Relaxed structures: SrTa2Nb2O6

One point defect at a time was put into SrTa2Nb2O6: O vacancy (4-fold site); O vacancy (2-fold site); O vacancy (3-fold site). The perfect cell has 33 atoms. Its lattice was held, and the atoms relaxed.

SrTa2Nb2O6 (P4/mmm), relaxed in r2SCAN:
{"group": "P4/mmm", "cell": {"a": 4.161, "c": 8.081}, "sites": [["Nb", "2e", 0, 0.5, 0.5], ["O", "1b", 0, 0, 0.5], ["O", "1c", 0.5, 0.5, 0], ["O", "4i", 0, 0.5, 0.2333], ["Sr", "1a", 0, 0, 0], ["Ta", "2h", 0.5, 0.5, 0.2516]]}

SrTa2Nb2O6 (P4/mmm), relaxed in PBEsol:
{"group": "P4/mmm", "cell": {"a": 4.144, "c": 8.038}, "sites": [["Nb", "2e", 0, 0.5, 0.5], ["O", "1b", 0, 0, 0.5], ["O", "1c", 0.5, 0.5, 0], ["O", "4i", 0, 0.5, 0.2337], ["Sr", "1a", 0, 0, 0], ["Ta", "2h", 0.5, 0.5, 0.2513]]}

SrTa2Nb2O6 (P4/mmm), relaxed in r2SCAN+rVV10:
{"group": "P4/mmm", "cell": {"a": 4.152, "c": 8.052}, "sites": [["Nb", "2e", 0, 0.5, 0.5], ["O", "1b", 0, 0, 0.5], ["O", "1c", 0.5, 0.5, 0], ["O", "4i", 0, 0.5, 0.2325], ["Sr", "1a", 0, 0, 0], ["Ta", "2h", 0.5, 0.5, 0.2515]]}

A neutral O vacancy (4-fold site) in SrTa2Nb2O6 (P4/mmm), 33-atom cell, relaxed in r2SCAN:
{"group": "Cmmm", "cell": {"a": 5.884, "b": 17.653, "c": 8.081}, "sites": [["Nb", "4f", 0.25, 0.25, 0.5], ["Nb", "8q", 0.2408, 0.0795, 0.5], ["O", "2b", 0, 0.5, 0], ["O", "4i", 0, 0.1666, 0], ["O", "4j", 0, 0.333, 0.5], ["O", "8m", 0.25, 0.25, 0.2335], ["O", "16r", 0.2429, 0.4139, 0.2292], ["Sr", "2a", 0, 0, 0], ["Sr", "4i", 0, 0.3334, 0], ["Ta", "4l", 0, 0.5, 0.2494], ["Ta", "8n", 0, 0.1654, 0.2494]]}

A neutral O vacancy (4-fold site) in SrTa2Nb2O6 (P4/mmm), 33-atom cell, relaxed in PBEsol:
{"group": "Cmmm", "cell": {"a": 5.861, "b": 17.583, "c": 8.038}, "sites": [["Nb", "4f", 0.25, 0.25, 0.5], ["Nb", "8q", 0.2407, 0.0796, 0.5], ["O", "2b", 0, 0.5, 0], ["O", "4i", 0, 0.1666, 0], ["O", "4j", 0, 0.3332, 0.5], ["O", "8m", 0.25, 0.25, 0.2341], ["O", "16r", 0.2432, 0.4142, 0.2301], ["Sr", "2a", 0, 0, 0], ["Sr", "4i", 0, 0.3334, 0], ["Ta", "4l", 0, 0.5, 0.2491], ["Ta", "8n", 0, 0.1654, 0.2495]]}

A neutral O vacancy (4-fold site) in SrTa2Nb2O6 (P4/mmm), 33-atom cell, relaxed in r2SCAN+rVV10:
{"group": "Cmmm", "cell": {"a": 5.872, "b": 17.617, "c": 8.052}, "sites": [["Nb", "4f", 0.25, 0.25, 0.5], ["Nb", "8q", 0.2405, 0.0793, 0.5], ["O", "2b", 0, 0.5, 0], ["O", "4i", 0, 0.1668, 0], ["O", "4j", 0, 0.3332, 0.5], ["O", "8m", 0.25, 0.25, 0.2328], ["O", "16r", 0.2426, 0.4138, 0.2285], ["Sr", "2a", 0, 0, 0], ["Sr", "4i", 0, 0.3332, 0], ["Ta", "4l", 0, 0.5, 0.2492], ["Ta", "8n", 0, 0.1654, 0.2493]]}

A neutral O vacancy (2-fold site) in SrTa2Nb2O6 (P4/mmm), 33-atom cell, relaxed in r2SCAN:
{"group": "Cmmm", "cell": {"a": 5.884, "b": 17.653, "c": 8.081}, "sites": [["Nb", "4f", 0.25, 0.25, 0.5], ["Nb", "8q", 0.2481, 0.4173, 0.5], ["O", "2d", 0, 0, 0.5], ["O", "4i", 0, 0.1692, 0], ["O", "4j", 0, 0.3335, 0.5], ["O", "8m", 0.25, 0.25, 0.2343], ["O", "16r", 0.25, 0.083, 0.2316], ["Sr", "2a", 0, 0, 0], ["Sr", "4i", 0, 0.3286, 0], ["Ta", "4l", 0, 0.5, 0.2433], ["Ta", "8n", 0, 0.1662, 0.2517]]}

A neutral O vacancy (2-fold site) in SrTa2Nb2O6 (P4/mmm), 33-atom cell, relaxed in PBEsol:
{"group": "Cmmm", "cell": {"a": 5.861, "b": 17.583, "c": 8.038}, "sites": [["Nb", "4f", 0.25, 0.25, 0.5], ["Nb", "8q", 0.2478, 0.4174, 0.5], ["O", "2d", 0, 0, 0.5], ["O", "4i", 0, 0.1694, 0], ["O", "4j", 0, 0.3335, 0.5], ["O", "8m", 0.25, 0.25, 0.2349], ["O", "16r", 0.25, 0.083, 0.2322], ["Sr", "2a", 0, 0, 0], ["Sr", "4i", 0, 0.3285, 0], ["Ta", "4l", 0, 0.5, 0.2425], ["Ta", "8n", 0, 0.1662, 0.2513]]}

A neutral O vacancy (2-fold site) in SrTa2Nb2O6 (P4/mmm), 33-atom cell, relaxed in r2SCAN+rVV10:
{"group": "Cmmm", "cell": {"a": 5.872, "b": 17.617, "c": 8.052}, "sites": [["Nb", "4f", 0.25, 0.25, 0.5], ["Nb", "8q", 0.2479, 0.4174, 0.5], ["O", "2d", 0, 0, 0.5], ["O", "4i", 0, 0.1693, 0], ["O", "4j", 0, 0.3335, 0.5], ["O", "8m", 0.25, 0.25, 0.2337], ["O", "16r", 0.25, 0.083, 0.2308], ["Sr", "2a", 0, 0, 0], ["Sr", "4i", 0, 0.3285, 0], ["Ta", "4l", 0, 0.5, 0.2422], ["Ta", "8n", 0, 0.1662, 0.2516]]}

A neutral O vacancy (3-fold site) in SrTa2Nb2O6 (P4/mmm), 33-atom cell, relaxed in r2SCAN:
32
Lattice="-4.1609 -4.1609 0 0 0 -8.0809 8.3219 -4.1609 0" pbc="T T T"
O 2.177 -6.233 -8.063
O 6.144 -6.25 -8.063
Sr 0 -4.161 -8.045
O -2.059 -4.164 -6.203
O 2.059 -4.158 -6.203
O 6.241 -4.161 -6.2
O 0.026 -2.075 -6.227
O 4.135 -2.086 -6.227
Ta 2.08 -2.08 -6.056
Ta 2.122 -6.249 -6.042
Ta 6.2 -6.234 -6.042
Nb 0.016 -6.245 -4.055
Nb 4.161 -6.241 -4.106
Nb -2.086 -4.165 -4.055
Nb 2.086 -4.157 -4.055
Nb 6.241 -4.161 -4.05
Nb -0.016 -2.077 -4.055
O 0 -4.161 -4.029
O 4.165 -4.147 -3.977
O -0.004 -0.014 -3.977
Ta 2.101 -6.24 -2.027
Ta 6.221 -6.243 -2.027
Ta 2.08 -2.08 -2.03
O 0.01 -6.229 -1.88
O 4.161 -6.241 -1.881
O -2.084 -4.163 -1.89
O 2.084 -4.159 -1.89
O 6.241 -4.161 -1.881
O -0.01 -2.093 -1.88
Sr 4.151 -4.144 -0.008
O 2.08 -2.08 -0.01
Sr 0.01 -0.017 -0.008

A neutral O vacancy (3-fold site) in SrTa2Nb2O6 (P4/mmm), 33-atom cell, relaxed in PBEsol:
32
Lattice="-4.1444 -4.1444 0 0 0 -8.0378 8.2887 -4.1444 0" pbc="T T T"
O 2.168 -6.207 -8.021
O 6.121 -6.226 -8.021
Sr 0 -4.144 -7.992
O -2.053 -4.149 -6.166
O 2.053 -4.14 -6.166
O 6.217 -4.144 -6.161
O 0.018 -2.071 -6.193
O 4.126 -2.073 -6.193
Ta 2.121 -6.225 -6.012
Ta 6.168 -6.208 -6.012
Ta 2.072 -2.072 -6.026
Nb 4.144 -6.217 -4.079
Nb 0.018 -6.221 -4.036
Nb -2.079 -4.15 -4.035
O 0 -4.144 -4.011
Nb 2.079 -4.139 -4.035
O 4.149 -4.13 -3.96
Nb 6.217 -4.144 -4.027
Nb -0.018 -2.068 -4.036
O -0.005 -0.014 -3.96
Ta 2.093 -6.215 -2.013
Ta 6.196 -6.219 -2.013
Ta 2.072 -2.072 -2.017
O 0.008 -6.2 -1.877
O 4.144 -6.217 -1.867
O -2.077 -4.146 -1.886
O 2.077 -4.143 -1.886
O 6.217 -4.144 -1.874
O -0.008 -2.089 -1.877
Sr 4.133 -4.134 0
O 2.072 -2.072 -0.01
Sr 0.011 -0.01 0

A neutral O vacancy (3-fold site) in SrTa2Nb2O6 (P4/mmm), 33-atom cell, relaxed in r2SCAN+rVV10:
32
Lattice="-4.1524 -4.1524 0 0 0 -8.0515 8.3047 -4.1524 0" pbc="T T T"
O 2.175 -6.221 -8.034
O 6.13 -6.236 -8.034
Sr 0 -4.152 -8.017
O -2.054 -4.156 -6.187
O 6.229 -4.152 -6.183
O 2.054 -4.149 -6.187
O 0.023 -2.07 -6.21
O 4.129 -2.083 -6.21
Ta 2.122 -6.236 -6.022
Ta 6.183 -6.221 -6.022
Ta 2.076 -2.076 -6.035
Nb 4.152 -6.229 -4.091
Nb 0.017 -6.232 -4.041
Nb -2.082 -4.157 -4.041
O 0 -4.152 -4.014
Nb 6.229 -4.152 -4.036
Nb 2.082 -4.148 -4.041
O 4.157 -4.138 -3.958
Nb -0.017 -2.073 -4.041
O -0.004 -0.014 -3.958
Ta 2.097 -6.227 -2.019
Ta 6.208 -6.23 -2.019
Ta 2.076 -2.076 -2.023
O 0.01 -6.215 -1.868
O 4.152 -6.229 -1.869
O -2.079 -4.154 -1.878
O 2.079 -4.151 -1.878
O 6.229 -4.152 -1.868
O -0.01 -2.089 -1.868
Sr 4.144 -4.131 -0.008
O 2.076 -2.076 -0.01
Sr 0.008 -0.021 -0.008
